Relaxed structures: NiSb on BeTe(001)

The contact is strained to fit the semiconductor's face, in one or more orientations, and the learned potential PET-MAD chose the terminations. DFT then relaxed each cell, with the semiconductor's middle held.

A periodic cell with two interfaces (Be48Ni32Sb32Te54), relaxed in r2SCAN:
166
Lattice="8.0047 0 0 0 12.0071 0 3.8457 -0.6479 36.7825" pbc="T T T"
Te 0 2.001 0
Te 4.002 2.001 0
Te 0 6.003 0
Te 4.002 6.003 0
Te 0 10.006 0
Te 4.002 10.006 0
Be 2.001 2.001 1.415
Be 6.003 2.001 1.415
Be 2.001 6.003 1.415
Be 6.003 6.003 1.415
Be 2.001 10.006 1.415
Be 6.003 10.006 1.415
Te 2.001 0 2.83
Te 6.004 0 2.83
Te 2.001 4.002 2.83
Te 6.004 4.002 2.83
Te 2.001 8.005 2.83
Te 6.004 8.005 2.83
Be 4.002 0 4.245
Be 8.005 0 4.245
Be 4.002 4.002 4.245
Be 8.005 4.002 4.245
Be 4.002 8.005 4.245
Be 8.005 8.005 4.245
Te 4 2.009 5.663
Te 8.003 2.009 5.663
Te 3.992 6.011 5.666
Te 7.995 6.01 5.666
Te 4.002 9.998 5.671
Te 8.004 9.998 5.671
Be 1.999 2.026 7.081
Be 6.001 2.026 7.081
Be 1.988 6.016 7.086
Be 5.99 6.016 7.086
Be 2 9.982 7.094
Be 6.003 9.982 7.094
Te 2.017 0.006 8.473
Te 6.02 0.006 8.473
Te 1.956 4.032 8.506
Te 5.959 4.032 8.506
Te 1.996 7.991 8.547
Te 5.998 7.991 8.547
Be 4.016 -0.04 9.9
Be 8.018 -0.04 9.9
Be 3.947 4.074 9.942
Be 7.95 4.074 9.942
Be 3.981 7.978 10.025
Be 7.983 7.978 10.025
Te 3.91 2.018 11.219
Te 7.913 2.017 11.219
Te 4.54 10.009 11.242
Te 8.542 10.009 11.242
Te 3.905 5.991 11.433
Te 7.907 5.991 11.433
Ni 1.894 2.023 12.804
Ni 5.896 2.023 12.804
Sb 1.856 4.32 13.874
Sb 5.859 4.32 13.874
Sb 3.825 10.455 13.941
Sb 7.827 10.455 13.941
Ni 3.86 5.962 14.017
Ni 7.863 5.962 14.017
Ni 1.854 0.012 14.31
Ni 5.856 0.012 14.31
Sb 1.856 7.56 14.335
Sb 5.859 7.56 14.335
Sb 3.877 1.608 14.363
Sb 7.879 1.608 14.363
Ni 1.808 9.831 15.469
Ni 5.81 9.831 15.469
Ni 3.863 3.897 15.559
Ni 7.865 3.897 15.559
Sb 3.846 6.184 16.657
Sb 7.848 6.184 16.657
Sb 1.851 0.127 16.807
Sb 5.854 0.127 16.807
Ni 3.853 1.805 16.992
Ni 7.856 1.805 16.992
Ni 1.842 7.791 16.967
Ni 5.844 7.791 16.967
Sb 3.832 9.433 17.142
Sb 7.835 9.433 17.142
Sb 1.858 3.473 17.168
Sb 5.86 3.473 17.168
Ni 3.852 -0.312 18.373
Ni 7.855 -0.312 18.373
Ni 5.851 5.725 18.401
Ni 9.853 5.725 18.401
Sb 3.851 2 19.554
Sb 7.853 2 19.554
Sb 5.848 7.954 19.656
Sb 9.851 7.954 19.656
Ni 3.847 9.576 19.707
Ni 7.849 9.576 19.707
Ni 5.853 3.665 19.831
Ni 9.856 3.665 19.831
Sb 5.852 11.195 19.938
Sb 9.855 11.195 19.938
Sb 3.851 5.31 20.104
Sb 7.853 5.31 20.104
Ni 5.852 1.52 21.087
Ni 9.854 1.52 21.087
Ni 3.848 7.599 21.323
Ni 7.851 7.599 21.323
Sb 5.85 3.788 22.444
Sb 9.852 3.788 22.444
Ni 5.85 11.41 22.431
Ni 9.853 11.41 22.431
Sb 3.848 9.851 22.627
Sb 7.85 9.851 22.627
Sb 3.851 1 22.675
Sb 7.853 1 22.675
Ni 3.848 5.441 22.749
Ni 7.85 5.441 22.749
Sb 5.849 7.103 22.934
Sb 9.852 7.103 22.934
Ni 3.85 3.179 23.951
Ni 7.852 3.179 23.951
Te 3.849 5.252 25.366
Te 7.851 5.252 25.366
Te 3.851 9.1 25.464
Te 7.854 9.1 25.464
Te 3.845 1.292 25.627
Te 7.847 1.292 25.627
Be 5.85 5.351 26.784
Be 9.852 5.351 26.784
Be 5.852 9.388 26.793
Be 9.854 9.388 26.793
Be 5.846 1.383 26.967
Be 9.848 1.383 26.968
Te 5.849 7.35 28.24
Te 9.851 7.35 28.24
Te 5.848 3.404 28.298
Te 9.85 3.404 28.298
Te 5.848 11.34 28.296
Te 9.851 11.34 28.296
Be 3.846 3.38 29.718
Be 7.849 3.38 29.718
Be 3.848 7.348 29.674
Be 7.85 7.348 29.674
Be 3.847 11.35 29.711
Be 7.849 11.35 29.71
Te 3.846 1.357 31.112
Te 7.848 1.357 31.112
Te 3.846 5.37 31.125
Te 7.848 5.37 31.125
Te 3.846 9.347 31.112
Te 7.848 9.347 31.112
Be 5.847 1.353 32.537
Be 9.849 1.353 32.537
Be 5.847 5.356 32.537
Be 9.849 5.356 32.537
Be 5.847 9.358 32.537
Be 9.849 9.358 32.537
Te 5.847 3.354 33.952
Te 9.849 3.354 33.952
Te 5.847 7.357 33.952
Te 9.849 7.357 33.952
Te 5.847 11.359 33.952
Te 9.849 11.359 33.952
Be 3.846 3.354 35.367
Be 7.848 3.354 35.367
Be 3.846 7.357 35.367
Be 7.848 7.357 35.367
Be 3.846 11.359 35.367
Be 7.848 11.359 35.367
